Relaxed structures from a DFT study of these cases:
- Si in place of one Ru atom in the top plane of the stepped Ru(10-15) surface
- Si in place of one Ru atom 0.8 Å below the stepped Ru(10-15) surface
- Si in place of one Ru atom 2.3 Å below the stepped Ru(10-15) surface
- Si in place of one Ru atom 3.9 Å below the stepped Ru(10-15) surface

They can include metastable forms, forms that only their symmetry keeps from distorting, and reference structures, such as a clean host or a free molecule. Many lattices were held, and may come from another functional. Learned potentials proposed many of the starting structures, and made any amorphous part.

A slab (77 Ru and 1 Si atoms), relaxed in rev-vdW-DF2 with the first 21 atoms held:
78
Lattice="12.5576 0 0 -0.8766 8.0795 0 0 0 23.3" pbc="T T F"
Ru 1.042 0.113 5.5
Ru 0.75 2.806 5.5
Ru 0.458 5.499 5.5
Ru 6.737 2.093 5.634
Ru 6.444 4.787 5.634
Ru 6.152 7.48 5.634
Ru 11.262 1.222 6.303
Ru 10.97 3.915 6.303
Ru 10.678 6.608 6.303
Ru 4.691 0.509 6.437
Ru 4.399 3.202 6.437
Ru 4.107 5.895 6.437
Ru 8.925 2.331 7.106
Ru 8.632 5.024 7.106
Ru 8.34 7.717 7.106
Ru 2.354 1.618 7.24
Ru 2.061 4.311 7.24
Ru 1.769 7.004 7.24
Ru 6.879 0.746 7.909
Ru 6.587 3.439 7.909
Ru 6.295 6.133 7.909
Ru 0.292 0.03 7.946
Ru 0.003 2.724 7.946
Ru -0.29 5.416 7.946
Ru 4.537 1.85 8.666
Ru 4.239 4.546 8.66
Ru 3.952 7.245 8.666
Ru 10.532 1.144 8.795
Ru 10.239 3.836 8.795
Ru 9.946 6.53 8.794
Ru 2.496 0.27 9.496
Ru 2.206 2.964 9.496
Ru 1.912 5.656 9.496
Ru 8.197 2.254 9.612
Ru 7.902 4.945 9.618
Ru 7.612 7.638 9.613
Ru 0.143 1.376 10.253
Ru -0.14 4.072 10.253
Ru -0.437 6.764 10.253
Ru 6.14 0.665 10.443
Ru 5.855 3.347 10.413
Ru 5.559 6.065 10.412
Ru 10.375 2.484 11.098
Ru 10.081 5.183 11.096
Ru 9.791 7.88 11.096
Ru 3.795 1.768 11.236
Ru 3.507 4.466 11.241
Ru 3.21 7.163 11.236
Ru 8.341 0.906 11.903
Ru 8.048 3.598 11.906
Ru 7.755 6.292 11.904
Ru 1.76 0.189 12.033
Ru 1.455 2.884 12.019
Ru 1.164 5.574 12.02
Ru 5.718 4.707 12.628
Ru 6.003 2.022 12.702
Ru 5.42 7.389 12.702
Ru 11.987 1.301 12.813
Ru 11.698 3.997 12.808
Ru 11.398 6.693 12.812
Ru 3.623 3.121 13.521
Ru 3.335 5.802 13.519
Ru 3.936 0.426 13.557
Ru 9.61 2.41 13.665
Ru 9.327 5.1 13.656
Ru 9.028 7.788 13.663
Ru 1.56 1.529 14.242
Ru 1.268 4.225 14.23
Ru 0.97 6.917 14.242
Ru 7.55 0.818 14.374
Ru 7.335 3.501 14.359
Ru 7.039 6.231 14.359
Ru 11.861 2.656 14.957
Si 5.072 4.636 15.017
Ru 11.568 5.341 14.959
Ru 11.282 8.042 14.96
Ru 5.325 1.923 15.135
Ru 4.737 7.338 15.133

A slab (77 Ru and 1 Si atoms), relaxed in rev-vdW-DF2 with the first 21 atoms held:
78
Lattice="12.5576 0 0 -0.8766 8.0795 0 0 0 23.3" pbc="T T F"
Ru 1.042 0.113 5.5
Ru 0.75 2.806 5.5
Ru 0.458 5.499 5.5
Ru 6.737 2.093 5.634
Ru 6.444 4.787 5.634
Ru 6.152 7.48 5.634
Ru 11.262 1.222 6.303
Ru 10.97 3.915 6.303
Ru 10.678 6.608 6.303
Ru 4.691 0.509 6.437
Ru 4.399 3.202 6.437
Ru 4.107 5.895 6.437
Ru 8.925 2.331 7.106
Ru 8.632 5.024 7.106
Ru 8.34 7.717 7.106
Ru 2.354 1.618 7.24
Ru 2.061 4.311 7.24
Ru 1.769 7.004 7.24
Ru 6.879 0.746 7.909
Ru 6.587 3.439 7.909
Ru 6.295 6.133 7.909
Ru 0.292 0.03 7.953
Ru 0 2.723 7.954
Ru -0.291 5.416 7.954
Ru 4.53 1.854 8.655
Ru 4.241 4.549 8.659
Ru 3.949 7.239 8.658
Ru 10.532 1.143 8.794
Ru 10.24 3.838 8.795
Ru 9.945 6.529 8.801
Ru 2.494 0.272 9.492
Ru 2.201 2.96 9.495
Ru 1.916 5.657 9.501
Ru 8.192 2.252 9.615
Ru 7.896 4.942 9.602
Ru 7.604 7.64 9.601
Ru 0.146 1.377 10.266
Ru -0.147 4.07 10.266
Ru -0.435 6.765 10.26
Ru 6.138 0.676 10.409
Ru 5.848 3.351 10.408
Ru 5.555 6.052 10.426
Ru 10.375 2.49 11.092
Ru 10.075 5.184 11.101
Ru 9.781 7.871 11.099
Ru 3.798 1.772 11.247
Ru 3.499 4.463 11.23
Ru 3.206 7.162 11.231
Ru 8.344 0.901 11.889
Ru 8.051 3.602 11.889
Ru 7.733 6.289 11.887
Ru 1.759 0.19 12.018
Ru 1.467 2.883 12.021
Ru 1.174 5.577 12.018
Ru 5.714 4.7 12.65
Ru 6.007 2.014 12.695
Ru 5.419 7.406 12.651
Ru 11.969 1.293 12.835
Ru 11.68 4.003 12.838
Ru 11.4 6.69 12.832
Ru 3.359 5.812 13.522
Ru 3.94 0.425 13.558
Ru 9.637 2.409 13.649
Ru 3.647 3.122 13.559
Ru 9.342 5.096 13.646
Ru 9.051 7.801 13.646
Ru 1.57 1.534 14.228
Ru 1.282 4.228 14.23
Ru 1.007 6.915 14.232
Ru 7.572 0.868 14.354
Ru 7.29 3.468 14.355
Si 7.083 6.218 14.359
Ru 11.891 2.657 14.979
Ru 11.616 5.358 14.985
Ru 11.331 8.038 14.982
Ru 5.334 1.939 15.132
Ru 5.132 4.686 15.082
Ru 4.852 7.295 15.085

A slab (77 Ru and 1 Si atoms), relaxed in rev-vdW-DF2 with the first 21 atoms held:
78
Lattice="12.5576 0 0 -0.8766 8.0795 0 0 0 23.3" pbc="T T F"
Ru 1.042 0.113 5.5
Ru 0.75 2.806 5.5
Ru 0.458 5.499 5.5
Ru 6.737 2.093 5.634
Ru 6.444 4.787 5.634
Ru 6.152 7.48 5.634
Ru 11.262 1.222 6.303
Ru 10.97 3.915 6.303
Ru 10.678 6.608 6.303
Ru 4.691 0.509 6.437
Ru 4.399 3.202 6.437
Ru 4.107 5.895 6.437
Ru 8.925 2.331 7.106
Ru 8.632 5.024 7.106
Ru 8.34 7.717 7.106
Ru 2.354 1.618 7.24
Ru 2.061 4.311 7.24
Ru 1.769 7.004 7.24
Ru 6.879 0.746 7.909
Ru 6.587 3.439 7.909
Ru 6.295 6.133 7.909
Ru 0.288 0.03 7.946
Ru -0.004 2.723 7.946
Ru -0.291 5.417 7.948
Ru 4.536 1.853 8.66
Ru 4.244 4.548 8.66
Ru 3.952 7.24 8.662
Ru 10.535 1.142 8.82
Ru 10.238 3.832 8.789
Ru 9.945 6.535 8.789
Ru 2.496 0.271 9.49
Ru 2.203 2.963 9.491
Ru 1.914 5.657 9.491
Ru 8.193 2.252 9.615
Ru 7.895 4.943 9.606
Ru 7.61 7.641 9.615
Ru 0.15 1.378 10.244
Ru -0.144 4.072 10.238
Ru -0.436 6.762 10.238
Ru 6.148 0.666 10.431
Ru 5.849 3.36 10.425
Ru 5.55 6.05 10.425
Ru 10.38 2.481 11.104
Ru 10.068 5.181 11.075
Ru 9.793 7.884 11.104
Ru 3.792 1.772 11.237
Ru 3.5 4.457 11.232
Ru 3.204 7.169 11.232
Ru 8.34 0.907 11.898
Ru 8.051 3.594 11.902
Ru 7.753 6.294 11.9
Ru 1.758 0.167 12.015
Ru 1.461 2.905 12.016
Ru 1.164 5.575 12.012
Ru 6.002 2.014 12.693
Ru 5.714 4.708 12.694
Ru 5.418 7.398 12.69
Si 11.994 1.304 12.752
Ru 11.694 4.048 12.795
Ru 11.412 6.639 12.795
Ru 3.912 0.426 13.544
Ru 3.622 3.116 13.543
Ru 3.336 5.808 13.534
Ru 9.352 5.104 13.622
Ru 9.595 2.416 13.699
Ru 9.015 7.778 13.696
Ru 1.553 1.532 14.194
Ru 1.274 4.242 14.225
Ru 0.985 6.9 14.225
Ru 7.555 0.819 14.363
Ru 7.274 3.502 14.36
Ru 6.981 6.218 14.358
Ru 11.799 2.608 14.864
Ru 11.212 8.072 14.863
Ru 11.585 5.348 14.978
Ru 5.316 1.938 15.112
Ru 5.029 4.63 15.11
Ru 4.732 7.323 15.108

A slab (77 Ru and 1 Si atoms), relaxed in rev-vdW-DF2 with the first 21 atoms held:
78
Lattice="12.5576 0 0 -0.8766 8.0795 0 0 0 23.3" pbc="T T F"
Ru 1.042 0.113 5.5
Ru 0.75 2.806 5.5
Ru 0.458 5.499 5.5
Ru 6.737 2.093 5.634
Ru 6.444 4.787 5.634
Ru 6.152 7.48 5.634
Ru 11.262 1.222 6.303
Ru 10.97 3.915 6.303
Ru 10.678 6.608 6.303
Ru 4.691 0.509 6.437
Ru 4.399 3.202 6.437
Ru 4.107 5.895 6.437
Ru 8.925 2.331 7.106
Ru 8.632 5.024 7.106
Ru 8.34 7.717 7.106
Ru 2.354 1.618 7.24
Ru 2.061 4.311 7.24
Ru 1.769 7.004 7.24
Ru 6.879 0.746 7.909
Ru 6.587 3.439 7.909
Ru 6.295 6.133 7.909
Ru 0.294 0.03 7.949
Ru -0.001 2.729 7.947
Ru -0.292 5.412 7.947
Ru 4.536 1.852 8.65
Ru 4.229 4.546 8.649
Ru 3.951 7.243 8.65
Ru 10.522 1.143 8.795
Ru 10.238 3.836 8.798
Ru 9.945 6.53 8.794
Ru 2.489 0.271 9.488
Ru 2.206 2.98 9.49
Ru 1.916 5.641 9.493
Ru 8.181 2.262 9.622
Ru 7.897 4.944 9.616
Ru 7.601 7.628 9.622
Ru 0.142 1.375 10.25
Ru -0.437 6.766 10.249
Ru -0.145 4.072 10.251
Ru 6.139 0.666 10.43
Ru 5.849 3.35 10.426
Ru 5.552 6.061 10.426
Ru 10.369 2.488 11.091
Ru 10.078 5.182 11.092
Ru 9.788 7.876 11.093
Ru 3.809 1.736 11.224
Si 3.507 4.469 11.238
Ru 3.215 7.203 11.224
Ru 8.341 0.904 11.909
Ru 8.051 3.603 11.902
Ru 7.759 6.289 11.9
Ru 1.752 0.191 12.011
Ru 1.451 2.893 12.021
Ru 1.158 5.567 12.023
Ru 6.014 2.012 12.699
Ru 5.699 4.706 12.706
Ru 5.43 7.405 12.698
Ru 11.997 1.314 12.81
Ru 11.69 3.996 12.826
Ru 11.414 6.684 12.813
Ru 3.923 0.426 13.533
Ru 3.647 3.135 13.524
Ru 3.358 5.799 13.52
Ru 9.633 2.405 13.643
Ru 9.339 5.106 13.646
Ru 9.056 7.797 13.643
Ru 1.572 1.542 14.226
Ru 1.266 4.226 14.244
Ru 0.989 6.91 14.228
Ru 7.548 0.819 14.375
Ru 7.283 3.518 14.361
Ru 6.989 6.205 14.36
Ru 11.886 2.65 14.974
Ru 11.592 5.355 14.973
Ru 11.297 8.044 14.96
Ru 5.311 1.936 15.108
Ru 5.035 4.634 15.106
Ru 4.726 7.322 15.106
